Relaxed structures: Sc2GeTe

A uniaxial stress strained Sc2GeTe along [11-20]. Positive strain is tensile. Indices refer to the conventional cell of the ordered crystal (P63/mmc). The atoms and the rest of the lattice relaxed, so that the only stress is the imposed one.

Sc2GeTe (P63/mmc), relaxed in optPBE-vdW (VASP):
{"group": "P6_3/mmc", "cell": {"a": 4.037, "c": 13.431}, "sites": [["Ge", "2a", 0, 0, 0], ["Sc", "4f", "1/3", "2/3", 0.608], ["Te", "2c", "1/3", "2/3", 0.25]]}

Sc2GeTe (P63/mmc), relaxed in r2SCAN+SOC (our DFT code):
{"group": "P6_3/mmc", "cell": {"a": 4.019, "c": 13.384}, "sites": [["Ge", "2a", 0, 0, 0], ["Sc", "4f", "1/3", "2/3", 0.6078], ["Te", "2c", "1/3", "2/3", 0.25]]}

Sc2GeTe (P63/mmc), relaxed in HSE06 (our DFT code):
{"group": "P6_3/mmc", "cell": {"a": 4.015, "c": 13.351}, "sites": [["Ge", "2a", 0, 0, 0], ["Sc", "4f", "1/3", "2/3", 0.6077], ["Te", "2c", "1/3", "2/3", 0.25]]}

Sc2GeTe (P63/mmc), +1.2% uniaxial strain along [11-20], relaxed in r2SCAN (our DFT code):
{"group": "Cmcm", "cell": {"a": 4.068, "b": 6.942, "c": 13.337}, "sites": [["Ge", "4a", 0, 0, 0], ["Sc", "8f", 0, 0.3344, 0.1077], ["Te", "4c", 0, 0.3312, 0.75]]}

Sc2GeTe (P63/mmc), +1.2% uniaxial strain along [11-20], relaxed in PBEsol (our DFT code):
{"group": "Cmcm", "cell": {"a": 4.009, "b": 6.839, "c": 13.179}, "sites": [["Ge", "4a", 0, 0, 0], ["Sc", "8f", 0, 0.3348, 0.109], ["Te", "4c", 0, 0.3304, 0.75]]}

Sc2GeTe (P63/mmc), +1.2% uniaxial strain along [11-20], relaxed in HSE06 (our DFT code):
{"group": "Cmcm", "cell": {"a": 4.063, "b": 6.934, "c": 13.308}, "sites": [["Ge", "4a", 0, 0, 0], ["Sc", "8f", 0, 0.3344, 0.1076], ["Te", "4c", 0, 0.3312, 0.75]]}

Sc2GeTe (P63/mmc), +2.4% uniaxial strain along [11-20], relaxed in r2SCAN (our DFT code):
{"group": "Cmcm", "cell": {"a": 4.116, "b": 6.922, "c": 13.294}, "sites": [["Ge", "4a", 0, 0, 0], ["Sc", "8f", 0, 0.3354, 0.1076], ["Te", "4c", 0, 0.3292, 0.75]]}

Sc2GeTe (P63/mmc), +2.4% uniaxial strain along [11-20], relaxed in PBEsol (our DFT code):
{"group": "Cmcm", "cell": {"a": 4.056, "b": 6.816, "c": 13.133}, "sites": [["Ge", "4a", 0, 0, 0], ["Sc", "8f", 0, 0.3362, 0.1089], ["Te", "4c", 0, 0.3276, 0.75]]}

Sc2GeTe (P63/mmc), +2.4% uniaxial strain along [11-20], relaxed in HSE06 (our DFT code):
{"group": "Cmcm", "cell": {"a": 4.112, "b": 6.914, "c": 13.264}, "sites": [["Ge", "4a", 0, 0, 0], ["Sc", "8f", 0, 0.3355, 0.1075], ["Te", "4c", 0, 0.3292, 0.75]]}

Sc2GeTe (P63/mmc), +3.6% uniaxial strain along [11-20], relaxed in r2SCAN (our DFT code):
{"group": "Cmcm", "cell": {"a": 4.164, "b": 6.902, "c": 13.254}, "sites": [["Ge", "4a", 0, 0, 0], ["Sc", "8f", 0, 0.3364, 0.1076], ["Te", "4c", 0, 0.3272, 0.75]]}

Sc2GeTe (P63/mmc), +3.6% uniaxial strain along [11-20], relaxed in PBEsol (our DFT code):
{"group": "Cmcm", "cell": {"a": 4.104, "b": 6.794, "c": 13.089}, "sites": [["Ge", "4a", 0, 0, 0], ["Sc", "8f", 0, 0.3375, 0.1088], ["Te", "4c", 0, 0.3249, 0.75]]}

Sc2GeTe (P63/mmc), +3.6% uniaxial strain along [11-20], relaxed in optPBE-vdW (VASP):
{"group": "Cmcm", "cell": {"a": 4.182, "b": 6.928, "c": 13.298}, "sites": [["Ge", "4a", 0, 0, 0], ["Sc", "8f", 0, 0.3369, 0.1078], ["Te", "4c", 0, 0.3262, 0.75]]}

Sc2GeTe (P63/mmc), +3.6% uniaxial strain along [11-20], relaxed in r2SCAN+SOC (our DFT code):
{"group": "Cmcm", "cell": {"a": 4.164, "b": 6.901, "c": 13.255}, "sites": [["Ge", "4a", 0, 0, 0], ["Sc", "8f", 0, 0.3363, 0.1075], ["Te", "4c", 0, 0.3272, 0.75]]}

Sc2GeTe (P63/mmc), +3.6% uniaxial strain along [11-20], relaxed in HSE06 (our DFT code):
{"group": "Cmcm", "cell": {"a": 4.16, "b": 6.896, "c": 13.22}, "sites": [["Ge", "4a", 0, 0, 0], ["Sc", "8f", 0, 0.3364, 0.1074], ["Te", "4c", 0, 0.3273, 0.75]]}

Sc2GeTe (P63/mmc), +3.6% uniaxial strain along [11-20], other dimensions held, relaxed in r2SCAN (our DFT code):
{"group": "Cmcm", "cell": {"a": 4.164, "b": 6.962, "c": 13.383}, "sites": [["Ge", "4a", 0, 0, 0], ["Sc", "8f", 0, 0.3356, 0.1073], ["Te", "4c", 0, 0.329, 0.75]]}

Sc2GeTe (P63/mmc), +3.6% uniaxial strain along [11-20], other dimensions held, relaxed in PBEsol (our DFT code):
{"group": "Cmcm", "cell": {"a": 4.104, "b": 6.861, "c": 13.225}, "sites": [["Ge", "4a", 0, 0, 0], ["Sc", "8f", 0, 0.3364, 0.1085], ["Te", "4c", 0, 0.3272, 0.75]]}

Sc2GeTe (P63/mmc), +3.6% uniaxial strain along [11-20], other dimensions held, relaxed in HSE06 (our DFT code):
{"group": "Cmcm", "cell": {"a": 4.16, "b": 6.955, "c": 13.352}, "sites": [["Ge", "4a", 0, 0, 0], ["Sc", "8f", 0, 0.3356, 0.1071], ["Te", "4c", 0, 0.329, 0.75]]}
